Relaxed structures from a DFT study of the reaction O-GaMe2* + H2O → O-GaMe(OH)* + CH4 (co-reactant's ligand exchange; following O-H* + GaMe3 → O-GaMe2* + CH4; the grafted Ga is bonded to one O and one OH of the surface) on hydroxylated β-Ga2O3(010), with 5.8 terminal OH and 5.8 bridging OH per nm²

They can include metastable forms and reference structures, such as a clean host or a free molecule. Learned potentials proposed many of the starting structures, and made any amorphous part.

A slab (C2Ga49H39O89), relaxed in r2SCAN+rVV10 with the first 64 atoms held:
179
Lattice="11.595 0 0 -2.9132 11.8541 0 0 0 27.5" pbc="T T F"
H 0.086 2.013 6
H 5.876 2.017 6.003
H 3.481 5.823 6.08
H 9.279 5.826 6.08
H 0.776 6.104 6.14
H 6.575 6.106 6.142
H 3.143 9.469 6.338
H 8.938 9.467 6.337
O 2.661 6.245 6.366
O 8.458 6.245 6.366
O -0.102 5.953 6.536
O 5.697 5.956 6.538
O 2.764 10.25 6.752
O 8.56 10.249 6.75
O -0.211 1.915 6.909
O 5.583 1.913 6.912
H -0.789 7.461 7.334
H 5.008 7.463 7.335
H 4.661 0.448 7.402
H 10.461 0.448 7.402
H -1.98 11.414 7.382
H 3.818 11.414 7.382
H 4.384 3.201 7.571
H 10.173 3.206 7.567
Ga 0.117 4.928 8.009
Ga 5.914 4.929 8.009
Ga 2.827 6.977 7.999
Ga 8.624 6.977 8
O 1.466 0.061 8.066
O 7.262 0.062 8.067
O -1.32 7.886 8.054
O 4.476 7.888 8.054
O 1.3 11.826 8.138
O 7.098 11.827 8.137
O 1.547 3.789 8.156
O 7.344 3.789 8.156
O 4.306 3.982 8.152
O 10.102 3.982 8.155
O 1.374 8.075 8.206
O 7.172 8.075 8.206
Ga 1.709 9.922 8.244
Ga 7.506 9.922 8.244
Ga 1.116 1.959 8.26
Ga 6.912 1.959 8.261
Ga 2.921 4.041 9.534
Ga 8.717 4.042 9.535
Ga 4.236 1.048 9.644
Ga 10.034 1.049 9.644
O 2.686 2.036 9.598
O 8.483 2.036 9.598
O 0.06 5.902 9.586
O 5.857 5.903 9.587
O 2.857 5.961 9.554
O 8.654 5.961 9.554
Ga -0.03 7.827 9.558
Ga 5.768 7.827 9.558
O 0.17 9.834 9.603
O 5.967 9.835 9.604
Ga -1.381 10.825 9.586
Ga 4.416 10.825 9.586
O 2.834 9.941 9.747
O 8.632 9.941 9.747
O 0.026 1.931 9.768
O 5.823 1.93 9.769
O 4.151 3.973 11.05
O -1.296 7.872 11.042
O 4.505 7.882 11.039
O 1.54 3.852 11.134
O 7.343 3.856 11.13
O 9.94 4 11.067
Ga -0.037 4.848 11.082
Ga 5.763 4.834 11.069
Ga 2.898 7.008 11.062
Ga 8.694 6.985 11.096
O 1.327 8.012 11.137
O 7.126 8.001 11.137
O 4.398 11.819 11.148
O 10.075 0.04 11.181
O 4.276 0.05 11.19
Ga 1.324 1.876 11.219
Ga 7.133 1.881 11.214
Ga 1.543 9.991 11.205
Ga 7.351 9.982 11.206
O -1.403 11.82 11.152
O 8.58 2.063 12.634
Ga 2.982 4.043 12.563
Ga 8.783 4.064 12.603
O 0.047 5.902 12.595
O 5.831 5.889 12.58
O 2.814 5.954 12.571
O 8.608 5.982 12.639
Ga -0.139 7.819 12.565
Ga 5.683 7.799 12.56
O 0.093 9.805 12.636
O 5.901 9.777 12.641
Ga 4.355 1.074 12.728
Ga 10.153 1.062 12.72
O 0.167 1.933 12.74
O 5.968 1.94 12.744
O 2.774 2.068 12.658
O 2.712 9.936 12.734
O 8.516 9.912 12.728
Ga -1.482 10.807 12.696
Ga 4.333 10.791 12.679
O 4.273 4 14.032
O 4.391 7.841 14.004
O -1.413 7.863 14.043
O 10.029 4.047 14.073
Ga 0.033 4.895 14.128
Ga 5.866 4.878 14.1
Ga 2.798 6.966 14.097
O 1.254 7.964 14.141
Ga 7.254 1.896 14.21
O 1.603 3.91 14.193
O 7.415 3.906 14.15
Ga 8.62 6.919 14.24
O 7.042 7.915 14.207
Ga 7.25 9.931 14.213
Ga 1.454 9.988 14.208
O -1.413 11.833 14.237
O 4.383 11.816 14.208
O 7.17 11.851 14.215
O 4.302 0.061 14.26
Ga 1.416 1.899 14.254
O 8.636 2.109 15.549
Ga 3.147 4.017 15.526
Ga 5.489 7.839 15.531
Ga -0.242 7.873 15.493
O 0.075 9.726 15.549
O 2.823 2.161 15.617
O 2.792 5.919 15.628
O 0.079 5.992 15.643
O 5.825 9.698 15.582
O 0.083 1.903 15.665
Ga 8.922 4.009 15.653
O 5.846 5.904 15.683
O 8.556 9.9 15.693
Ga 4.392 10.806 15.749
Ga 10.053 0.996 15.775
Ga 4.277 1.081 15.826
O 5.974 1.914 15.781
O 8.748 5.962 15.813
O 2.745 9.895 15.76
Ga -1.39 10.806 15.767
H -0.097 2.739 16.166
H 5.196 5.445 16.3
H -0.388 5.454 16.331
H 3.323 6.447 16.306
H 6.519 1.371 16.414
H 8.035 10.295 16.431
H 2.191 10.372 16.431
H 6.741 3.327 16.845
O 10.474 3.932 16.775
H 6.923 4.855 16.83
O 4.289 7.569 16.941
O 4.347 4.181 16.96
O 7.391 4.029 17.058
H 3.733 8.342 17.086
O 7.288 0.014 17.238
O -1.124 7.87 17.175
O 7.313 11.807 17.249
H 7.056 8.628 17.28
O 1.51 11.829 17.262
O -1.228 11.364 17.476
Ga 8.889 6.755 17.581
H -1.155 8.748 17.577
H 0.618 11.665 17.623
H 10.283 3.921 17.716
H 6.451 11.69 17.674
H 3.951 4.407 17.806
H 3.573 11.702 17.756
H -2.017 11.833 17.777
C 7.391 7.928 18.044
H 6.53 7.351 18.386
H 7.716 8.544 18.89
H -0.978 5.445 19.012
C 9.539 5.613 19.048
H 9.014 4.659 19.126
H 9.333 6.159 19.974

A slab (C2Ga49H39O89), relaxed in r2SCAN+rVV10 with the first 64 atoms held:
179
Lattice="11.595 0 0 -2.9132 11.8541 0 0 0 27.5" pbc="T T F"
H 0.086 2.013 6
H 5.876 2.017 6.003
H 3.481 5.823 6.08
H 9.279 5.826 6.08
H 0.776 6.104 6.14
H 6.575 6.106 6.142
H 3.143 9.469 6.338
H 8.938 9.467 6.337
O 2.661 6.245 6.366
O 8.458 6.245 6.366
O -0.102 5.953 6.536
O 5.697 5.956 6.538
O 2.764 10.25 6.752
O 8.56 10.249 6.75
O -0.211 1.915 6.909
O 5.583 1.913 6.912
H -0.789 7.461 7.334
H 5.008 7.463 7.335
H 4.661 0.448 7.402
H 10.461 0.448 7.402
H -1.98 11.414 7.382
H 3.818 11.414 7.382
H 4.384 3.201 7.571
H 10.173 3.206 7.567
Ga 0.117 4.928 8.009
Ga 5.914 4.929 8.009
Ga 2.827 6.977 7.999
Ga 8.624 6.977 8
O 1.466 0.061 8.066
O 7.262 0.062 8.067
O -1.32 7.886 8.054
O 4.476 7.888 8.054
O 1.3 11.826 8.138
O 7.098 11.827 8.137
O 1.547 3.789 8.156
O 7.344 3.789 8.156
O 4.306 3.982 8.152
O 10.102 3.982 8.155
O 1.374 8.075 8.206
O 7.172 8.075 8.206
Ga 1.709 9.922 8.244
Ga 7.506 9.922 8.244
Ga 1.116 1.959 8.26
Ga 6.912 1.959 8.261
Ga 2.921 4.041 9.534
Ga 8.717 4.042 9.535
Ga 4.236 1.048 9.644
Ga 10.034 1.049 9.644
O 2.686 2.036 9.598
O 8.483 2.036 9.598
O 0.06 5.902 9.586
O 5.857 5.903 9.587
O 2.857 5.961 9.554
O 8.654 5.961 9.554
Ga -0.03 7.827 9.558
Ga 5.768 7.827 9.558
O 0.17 9.834 9.603
O 5.967 9.835 9.604
Ga -1.381 10.825 9.586
Ga 4.416 10.825 9.586
O 2.834 9.941 9.747
O 8.632 9.941 9.747
O 0.026 1.931 9.768
O 5.823 1.93 9.769
O -1.296 7.871 11.042
O 4.506 7.878 11.043
O 1.54 3.855 11.136
O 7.341 3.854 11.132
O 4.149 3.975 11.053
O 9.938 3.995 11.067
Ga -0.04 4.845 11.08
Ga 5.763 4.836 11.07
Ga 2.897 7.007 11.064
Ga 8.694 6.984 11.096
O 1.325 8.01 11.133
O 7.126 7.999 11.137
O 4.399 11.819 11.149
O 10.077 0.04 11.181
O 4.275 0.052 11.188
Ga 1.325 1.878 11.22
Ga 7.134 1.88 11.215
Ga 1.544 9.991 11.199
Ga 7.349 9.982 11.205
O -1.403 11.822 11.151
O 8.581 2.059 12.638
Ga 2.98 4.05 12.567
Ga 8.779 4.06 12.603
O 0.044 5.896 12.592
O 5.83 5.885 12.586
O 2.816 5.963 12.581
O 8.608 5.977 12.637
Ga -0.137 7.814 12.562
Ga 5.686 7.797 12.563
O 0.09 9.806 12.629
O 5.901 9.776 12.639
Ga 4.353 1.086 12.718
Ga 10.157 1.064 12.719
O 0.169 1.937 12.743
O 5.972 1.937 12.749
O 2.77 2.073 12.658
O 2.715 9.929 12.719
O 8.518 9.909 12.726
Ga -1.483 10.81 12.696
Ga 4.333 10.793 12.684
O 4.26 3.999 14.035
O 4.404 7.845 14.022
O -1.411 7.86 14.042
O 10.029 4.049 14.073
Ga 0.035 4.896 14.128
Ga 5.858 4.863 14.101
Ga 2.803 6.988 14.102
O 1.243 7.96 14.124
O 4.294 0.059 14.238
Ga 7.258 1.881 14.217
O 1.601 3.91 14.207
O 7.412 3.897 14.155
Ga 8.625 6.916 14.237
O 7.047 7.908 14.204
Ga 7.254 9.934 14.208
Ga 1.444 9.989 14.184
O -1.415 11.829 14.242
O 4.381 11.803 14.224
O 7.179 11.852 14.212
Ga 1.419 1.897 14.26
Ga 3.133 4.019 15.541
Ga 5.512 7.843 15.531
Ga -0.234 7.874 15.488
O 0.076 9.728 15.547
O 8.638 2.105 15.554
O 2.833 2.154 15.621
O 2.816 5.938 15.622
O 0.088 5.995 15.64
O 5.855 9.705 15.576
O 0.083 1.896 15.67
Ga 8.935 4.007 15.653
O 5.859 5.882 15.692
O 2.738 9.869 15.668
O 8.56 9.883 15.691
Ga 4.27 1.041 15.811
Ga 10.053 0.986 15.776
O 5.965 1.909 15.808
O 8.746 5.964 15.815
Ga -1.394 10.8 15.772
Ga 4.381 10.753 15.757
H -0.094 2.732 16.171
H -0.365 5.457 16.336
H 5.193 5.466 16.309
H 3.28 6.437 16.348
H 6.502 1.327 16.42
H 2.198 10.184 16.422
H 8.033 10.265 16.431
H 6.8 3.271 16.771
O 10.483 3.934 16.775
H 6.906 4.816 16.777
O 4.3 7.702 16.933
O 7.389 4.007 17.044
O 4.177 4.318 17.048
O -1.117 7.866 17.173
O 4.335 11.837 17.23
O 4.401 0.016 17.299
O 7.303 11.806 17.257
H 6.971 8.589 17.352
O -1.248 11.354 17.483
H 4.418 3.545 17.564
Ga 8.902 6.755 17.573
H -1.14 8.741 17.582
H 0.592 11.701 17.646
H 10.295 3.916 17.717
H 3.53 11.661 17.741
H 6.438 11.687 17.672
H 4.702 7.617 17.8
H -2.043 11.817 17.776
C 7.437 7.955 18.105
H 6.67 7.366 18.617
H 7.852 8.64 18.853
H -0.997 5.434 19.027
C 9.52 5.604 19.047
H 8.993 4.65 19.11
H 9.301 6.145 19.973

A slab (C2Ga49H39O89), relaxed in r2SCAN+rVV10 with the first 64 atoms held:
179
Lattice="11.595 0 0 -2.9132 11.8541 0 0 0 27.5" pbc="T T F"
H 0.086 2.013 6
H 5.876 2.017 6.003
H 3.481 5.823 6.08
H 9.279 5.826 6.08
H 0.776 6.104 6.14
H 6.575 6.106 6.142
H 3.143 9.469 6.338
H 8.938 9.467 6.337
O 2.661 6.245 6.366
O 8.458 6.245 6.366
O -0.102 5.953 6.536
O 5.697 5.956 6.538
O 2.764 10.25 6.752
O 8.56 10.249 6.75
O -0.211 1.915 6.909
O 5.583 1.913 6.912
H -0.789 7.461 7.334
H 5.008 7.463 7.335
H 4.661 0.448 7.402
H 10.461 0.448 7.402
H -1.98 11.414 7.382
H 3.818 11.414 7.382
H 4.384 3.201 7.571
H 10.173 3.206 7.567
Ga 0.117 4.928 8.009
Ga 5.914 4.929 8.009
Ga 2.827 6.977 7.999
Ga 8.624 6.977 8
O 1.466 0.061 8.066
O 7.262 0.062 8.067
O -1.32 7.886 8.054
O 4.476 7.888 8.054
O 1.3 11.826 8.138
O 7.098 11.827 8.137
O 1.547 3.789 8.156
O 7.344 3.789 8.156
O 4.306 3.982 8.152
O 10.102 3.982 8.155
O 1.374 8.075 8.206
O 7.172 8.075 8.206
Ga 1.709 9.922 8.244
Ga 7.506 9.922 8.244
Ga 1.116 1.959 8.26
Ga 6.912 1.959 8.261
Ga 2.921 4.041 9.534
Ga 8.717 4.042 9.535
Ga 4.236 1.048 9.644
Ga 10.034 1.049 9.644
O 2.686 2.036 9.598
O 8.483 2.036 9.598
O 0.06 5.902 9.586
O 5.857 5.903 9.587
O 2.857 5.961 9.554
O 8.654 5.961 9.554
Ga -0.03 7.827 9.558
Ga 5.768 7.827 9.558
O 0.17 9.834 9.603
O 5.967 9.835 9.604
Ga -1.381 10.825 9.586
Ga 4.416 10.825 9.586
O 2.834 9.941 9.747
O 8.632 9.941 9.747
O 0.026 1.931 9.768
O 5.823 1.93 9.769
O 9.947 3.984 11.048
O -1.301 7.88 11.04
O 4.506 7.875 11.04
O 1.543 3.849 11.138
O 7.34 3.851 11.129
O 4.147 3.978 11.059
Ga -0.032 4.835 11.066
Ga 5.758 4.838 11.072
Ga 2.896 7.002 11.071
Ga 8.691 6.992 11.088
O 1.327 8.013 11.135
O 7.126 8.006 11.138
O 4.278 0.044 11.186
O 10.071 0.047 11.185
Ga 1.332 1.875 11.216
Ga 7.127 1.872 11.221
Ga 1.553 9.988 11.21
Ga 7.346 9.989 11.207
O -1.397 11.818 11.151
O 4.396 11.816 11.158
Ga 2.994 4.043 12.595
Ga 8.774 4.049 12.557
O 0.047 5.912 12.561
O 5.84 5.888 12.582
O 2.806 5.959 12.588
O 8.612 5.963 12.618
Ga -0.14 7.821 12.558
Ga 5.679 7.805 12.563
O 0.091 9.791 12.647
O 5.895 9.792 12.64
Ga 4.357 1.069 12.723
Ga 10.151 1.066 12.726
O 0.173 1.921 12.736
O 5.967 1.939 12.743
O 2.779 2.062 12.654
O 8.575 2.067 12.661
O 2.72 9.927 12.737
O 8.511 9.934 12.73
Ga -1.476 10.809 12.698
Ga 4.329 10.81 12.71
O 10.088 4.028 13.994
O -1.425 7.832 14.044
O 4.395 7.849 14.009
O 4.244 4.029 14.069
Ga 0.085 4.906 14.076
Ga 5.845 4.885 14.113
Ga 2.817 6.954 14.129
O 4.289 0.014 14.227
O 10.05 0.019 14.235
Ga 1.425 1.893 14.241
O 1.617 3.906 14.185
O 7.419 3.911 14.173
Ga 8.594 6.908 14.209
O 1.255 7.945 14.156
O 7.055 7.931 14.176
Ga 7.247 9.943 14.21
Ga 1.465 9.953 14.219
O -1.422 11.824 14.244
Ga 7.213 1.908 14.262
O 4.362 11.839 14.254
Ga 9.002 4.02 15.501
Ga 5.499 7.849 15.531
Ga -0.26 7.859 15.495
O 0.046 1.925 15.646
O 2.816 2.112 15.593
O 8.612 2.182 15.636
Ga 3.131 4.011 15.634
O 0.088 5.976 15.619
O 5.922 5.962 15.634
O 0.059 9.699 15.582
O 5.836 9.701 15.557
O 5.851 1.954 15.664
O 2.855 5.931 15.675
O 2.748 9.9 15.746
O 8.558 9.897 15.693
Ga 4.248 1.005 15.788
Ga 10.015 0.998 15.802
O 8.708 5.884 15.77
Ga -1.393 10.806 15.781
Ga 4.4 10.809 15.796
H -0.179 2.782 16.077
H 5.715 2.768 16.197
H 5.441 5.447 16.334
H -0.472 5.497 16.274
H 3.38 6.469 16.351
H 8.035 10.293 16.428
H 2.211 10.338 16.453
O 4.621 4.033 16.837
O 10.477 3.984 16.775
O 4.371 7.554 16.987
H 1.655 2.884 17.248
H 0.915 4.245 17.187
O -1.193 7.721 17.167
O 1.794 3.845 17.294
H 3.923 8.344 17.302
H 7.022 8.737 17.302
O 1.519 11.823 17.262
O 7.345 11.833 17.277
O 4.593 11.55 17.423
Ga 8.719 6.692 17.522
O -1.279 11.467 17.456
H -1.222 8.575 17.617
H 6.706 0.154 17.705
H 10.186 3.877 17.686
H 0.644 11.669 17.658
H 6.472 11.665 17.676
H -2.144 11.793 17.744
H 4.362 4.05 17.762
C 7.412 8.049 18.047
H 6.567 7.568 18.542
H 8.557 4.399 18.768
H 7.92 8.669 18.795
C 9.039 5.365 18.95
H 10.098 5.204 19.165
H 8.587 5.761 19.862

A slab (C2Ga49H39O89), relaxed in r2SCAN+rVV10 with the first 64 atoms held:
179
Lattice="11.595 0 0 -2.9132 11.8541 0 0 0 27.5" pbc="T T F"
H 0.086 2.013 6
H 5.876 2.017 6.003
H 3.481 5.823 6.08
H 9.279 5.826 6.08
H 0.776 6.104 6.14
H 6.575 6.106 6.142
H 3.143 9.469 6.338
H 8.938 9.467 6.337
O 2.661 6.245 6.366
O 8.458 6.245 6.366
O -0.102 5.953 6.536
O 5.697 5.956 6.538
O 2.764 10.25 6.752
O 8.56 10.249 6.75
O -0.211 1.915 6.909
O 5.583 1.913 6.912
H -0.789 7.461 7.334
H 5.008 7.463 7.335
H 4.661 0.448 7.402
H 10.461 0.448 7.402
H -1.98 11.414 7.382
H 3.818 11.414 7.382
H 4.384 3.201 7.571
H 10.173 3.206 7.567
Ga 0.117 4.928 8.009
Ga 5.914 4.929 8.009
Ga 2.827 6.977 7.999
Ga 8.624 6.977 8
O 1.466 0.061 8.066
O 7.262 0.062 8.067
O -1.32 7.886 8.054
O 4.476 7.888 8.054
O 1.3 11.826 8.138
O 7.098 11.827 8.137
O 1.547 3.789 8.156
O 7.344 3.789 8.156
O 4.306 3.982 8.152
O 10.102 3.982 8.155
O 1.374 8.075 8.206
O 7.172 8.075 8.206
Ga 1.709 9.922 8.244
Ga 7.506 9.922 8.244
Ga 1.116 1.959 8.26
Ga 6.912 1.959 8.261
Ga 2.921 4.041 9.534
Ga 8.717 4.042 9.535
Ga 4.236 1.048 9.644
Ga 10.034 1.049 9.644
O 2.686 2.036 9.598
O 8.483 2.036 9.598
O 0.06 5.902 9.586
O 5.857 5.903 9.587
O 2.857 5.961 9.554
O 8.654 5.961 9.554
Ga -0.03 7.827 9.558
Ga 5.768 7.827 9.558
O 0.17 9.834 9.603
O 5.967 9.835 9.604
Ga -1.381 10.825 9.586
Ga 4.416 10.825 9.586
O 2.834 9.941 9.747
O 8.632 9.941 9.747
O 0.026 1.931 9.768
O 5.823 1.93 9.769
O 9.946 3.984 11.048
O -1.301 7.879 11.04
O 4.506 7.874 11.04
O 1.543 3.849 11.138
O 7.339 3.851 11.129
O 4.146 3.979 11.059
Ga -0.032 4.835 11.065
Ga 5.758 4.838 11.072
Ga 2.896 7.002 11.072
Ga 8.691 6.992 11.088
O 1.327 8.013 11.135
O 7.126 8.006 11.139
O 4.278 0.045 11.186
O 10.07 0.046 11.185
Ga 1.332 1.876 11.216
Ga 7.126 1.871 11.222
Ga 1.552 9.989 11.209
Ga 7.346 9.989 11.206
O -1.396 11.818 11.151
O 4.396 11.816 11.158
Ga 2.994 4.044 12.595
Ga 8.773 4.049 12.557
O 0.047 5.912 12.561
O 5.839 5.887 12.583
O 2.806 5.959 12.589
O 8.612 5.962 12.618
Ga -0.14 7.821 12.559
Ga 5.679 7.805 12.564
O 0.091 9.792 12.646
O 5.894 9.791 12.641
Ga 4.357 1.07 12.723
Ga 10.151 1.066 12.725
O 0.172 1.921 12.736
O 5.967 1.939 12.743
O 2.778 2.062 12.654
O 8.575 2.067 12.661
O 2.72 9.927 12.736
O 8.511 9.933 12.729
Ga -1.477 10.809 12.697
Ga 4.329 10.811 12.711
O 10.088 4.028 13.994
O -1.425 7.831 14.044
O 4.395 7.849 14.011
O 4.242 4.029 14.07
Ga 0.084 4.906 14.076
Ga 5.845 4.883 14.113
Ga 2.817 6.955 14.129
O 4.288 0.015 14.227
O 10.05 0.018 14.234
Ga 1.424 1.892 14.241
O 1.615 3.905 14.186
O 7.419 3.91 14.173
Ga 8.595 6.907 14.209
O 1.253 7.945 14.155
O 7.056 7.93 14.176
Ga 7.246 9.942 14.209
Ga 1.464 9.954 14.218
O -1.422 11.824 14.243
Ga 7.212 1.908 14.263
O 4.361 11.838 14.256
Ga 9.003 4.019 15.502
Ga 5.5 7.848 15.532
Ga -0.261 7.86 15.495
O 0.044 1.921 15.644
O 2.815 2.112 15.594
O 8.611 2.181 15.637
Ga 3.128 4.012 15.635
O 0.088 5.977 15.618
O 5.922 5.96 15.633
O 0.058 9.7 15.581
O 5.835 9.699 15.558
O 5.85 1.954 15.665
O 2.854 5.933 15.676
O 2.746 9.899 15.741
O 8.557 9.897 15.691
Ga 4.247 1.005 15.789
Ga 10.013 0.996 15.802
O 8.71 5.883 15.771
Ga -1.394 10.806 15.781
Ga 4.397 10.806 15.796
H -0.178 2.777 16.077
H 5.714 2.769 16.197
H 5.441 5.448 16.334
H -0.467 5.497 16.275
H 3.376 6.47 16.354
H 8.034 10.29 16.428
H 2.209 10.33 16.452
O 4.618 4.034 16.838
O 10.479 3.982 16.776
O 4.38 7.547 16.992
H 1.667 2.87 17.243
H 0.905 4.219 17.191
O -1.19 7.721 17.169
O 1.791 3.834 17.296
H 3.963 8.336 17.347
H 7.025 8.735 17.299
O 1.514 11.825 17.263
O 7.341 11.833 17.278
O 4.588 11.539 17.427
Ga 8.723 6.692 17.523
O -1.283 11.468 17.457
H -1.219 8.575 17.619
H 6.704 0.149 17.707
H 10.185 3.877 17.687
H 0.639 11.674 17.659
H 6.468 11.663 17.676
H -2.149 11.791 17.745
H 4.357 4.05 17.763
C 7.414 8.048 18.045
H 6.569 7.568 18.541
H 8.563 4.399 18.768
H 7.92 8.671 18.793
C 9.045 5.365 18.95
H 10.104 5.206 19.164
H 8.592 5.761 19.862

A slab (CGa49H35O89), relaxed in r2SCAN+rVV10 with the first 64 atoms held:
174
Lattice="11.595 0 0 -2.9132 11.8541 0 0 0 27.5" pbc="T T F"
H 0.086 2.013 6
H 5.876 2.017 6.003
H 3.481 5.823 6.08
H 9.279 5.826 6.08
H 0.776 6.104 6.14
H 6.575 6.106 6.142
H 3.143 9.469 6.338
H 8.938 9.467 6.337
O 2.661 6.245 6.366
O 8.458 6.245 6.366
O -0.102 5.953 6.536
O 5.697 5.956 6.538
O 2.764 10.25 6.752
O 8.56 10.249 6.75
O -0.211 1.915 6.909
O 5.583 1.913 6.912
H -0.789 7.461 7.334
H 5.008 7.463 7.335
H 4.661 0.448 7.402
H 10.461 0.448 7.402
H -1.98 11.414 7.382
H 3.818 11.414 7.382
H 4.384 3.201 7.571
H 10.173 3.206 7.567
Ga 0.117 4.928 8.009
Ga 5.914 4.929 8.009
Ga 2.827 6.977 7.999
Ga 8.624 6.977 8
O 1.466 0.061 8.066
O 7.262 0.062 8.067
O -1.32 7.886 8.054
O 4.476 7.888 8.054
O 1.3 11.826 8.138
O 7.098 11.827 8.137
O 1.547 3.789 8.156
O 7.344 3.789 8.156
O 4.306 3.982 8.152
O 10.102 3.982 8.155
O 1.374 8.075 8.206
O 7.172 8.075 8.206
Ga 1.709 9.922 8.244
Ga 7.506 9.922 8.244
Ga 1.116 1.959 8.26
Ga 6.912 1.959 8.261
Ga 2.921 4.041 9.534
Ga 8.717 4.042 9.535
Ga 4.236 1.048 9.644
Ga 10.034 1.049 9.644
O 2.686 2.036 9.598
O 8.483 2.036 9.598
O 0.06 5.902 9.586
O 5.857 5.903 9.587
O 2.857 5.961 9.554
O 8.654 5.961 9.554
Ga -0.03 7.827 9.558
Ga 5.768 7.827 9.558
O 0.17 9.834 9.603
O 5.967 9.835 9.604
Ga -1.381 10.825 9.586
Ga 4.416 10.825 9.586
O 2.834 9.941 9.747
O 8.632 9.941 9.747
O 0.026 1.931 9.768
O 5.823 1.93 9.769
O 9.954 3.976 11.045
O -1.289 7.879 11.04
O 1.544 3.85 11.135
O 7.34 3.849 11.125
O 4.148 3.98 11.05
Ga -0.034 4.842 11.077
Ga 5.763 4.84 11.071
Ga 2.909 7 11.078
Ga 8.69 7.012 11.063
O 4.511 7.881 11.055
O 1.336 8.012 11.142
O 7.123 8.014 11.134
O 4.275 0.043 11.189
O 10.069 0.051 11.185
Ga 1.33 1.87 11.213
Ga 7.125 1.871 11.219
Ga 1.555 9.989 11.218
Ga 7.336 9.989 11.201
O -1.395 11.815 11.156
O 4.386 11.815 11.155
O 8.571 2.063 12.647
Ga 8.781 4.046 12.554
Ga 2.982 4.056 12.564
O 0.064 5.895 12.588
O 5.845 5.892 12.575
O 2.83 5.975 12.607
O 8.623 5.96 12.572
Ga -0.111 7.807 12.553
Ga 5.666 7.814 12.605
O 5.881 9.814 12.632
Ga 4.353 1.062 12.73
Ga 10.142 1.068 12.726
O 0.166 1.926 12.739
O 5.961 1.929 12.739
O 2.771 2.057 12.66
O 0.097 9.788 12.663
O 8.494 9.951 12.722
Ga -1.48 10.797 12.701
Ga 4.314 10.819 12.713
O 2.708 9.932 12.761
O 4.279 3.992 14.013
O 10.085 4.01 14.003
O -1.391 7.822 14.008
O 7.417 3.899 14.149
Ga 0.074 4.892 14.122
Ga 5.863 4.894 14.1
Ga 8.593 6.971 14.105
O 4.447 7.826 14.098
O 7.039 7.944 14.125
Ga 1.413 1.888 14.219
O 1.635 3.919 14.161
Ga 2.856 6.97 14.161
O 1.271 7.939 14.193
Ga 7.203 9.981 14.195
O 4.259 0.03 14.256
O 10.076 0.059 14.264
Ga 7.21 1.907 14.251
Ga 1.448 9.955 14.251
O -1.429 11.807 14.256
O 4.345 11.85 14.251
Ga 3.174 3.999 15.512
Ga 8.967 4.029 15.497
Ga -0.281 7.83 15.493
O 5.822 9.748 15.531
O 2.748 2.155 15.639
O 8.603 2.183 15.61
O 8.635 5.926 15.626
O 0.038 9.671 15.631
O 8.589 9.789 15.559
O 0.073 2.021 15.675
O 5.821 1.954 15.665
O 0.05 5.947 15.673
O 2.836 5.886 15.694
O 5.878 5.882 15.659
Ga 5.648 7.85 15.66
Ga 4.195 1.037 15.809
Ga 10.037 1.055 15.824
O 2.729 9.936 15.784
Ga -1.439 10.768 15.788
Ga 4.397 10.831 15.802
H 5.752 2.737 16.242
H 5.368 5.393 16.348
H 8.152 9.392 16.338
H -0.471 5.451 16.361
H 3.403 6.408 16.354
H 0.614 1.834 16.459
H 2.188 10.374 16.486
O 4.47 4.004 16.897
O 10.009 4.336 17.023
O 4.343 7.572 17.001
O 7.223 7.962 17.034
O -1.389 7.713 17.105
H 3.763 8.333 17.111
O 4.339 0.005 17.286
Ga 8.583 6.64 17.327
O 10.281 0.307 17.441
O -1.451 11.57 17.403
O 4.608 11.584 17.425
H 10.253 3.564 17.542
H 6.749 0.239 17.694
H -1.276 8.458 17.705
H -2.375 11.708 17.683
H 0.55 11.731 17.684
H 9.406 0.037 17.77
H 4.142 3.997 17.8
H 6.747 8.173 17.846
H 7.726 4.945 18.979
C 8.315 5.858 19.076
H 9.274 5.596 19.519
H 7.784 6.543 19.739
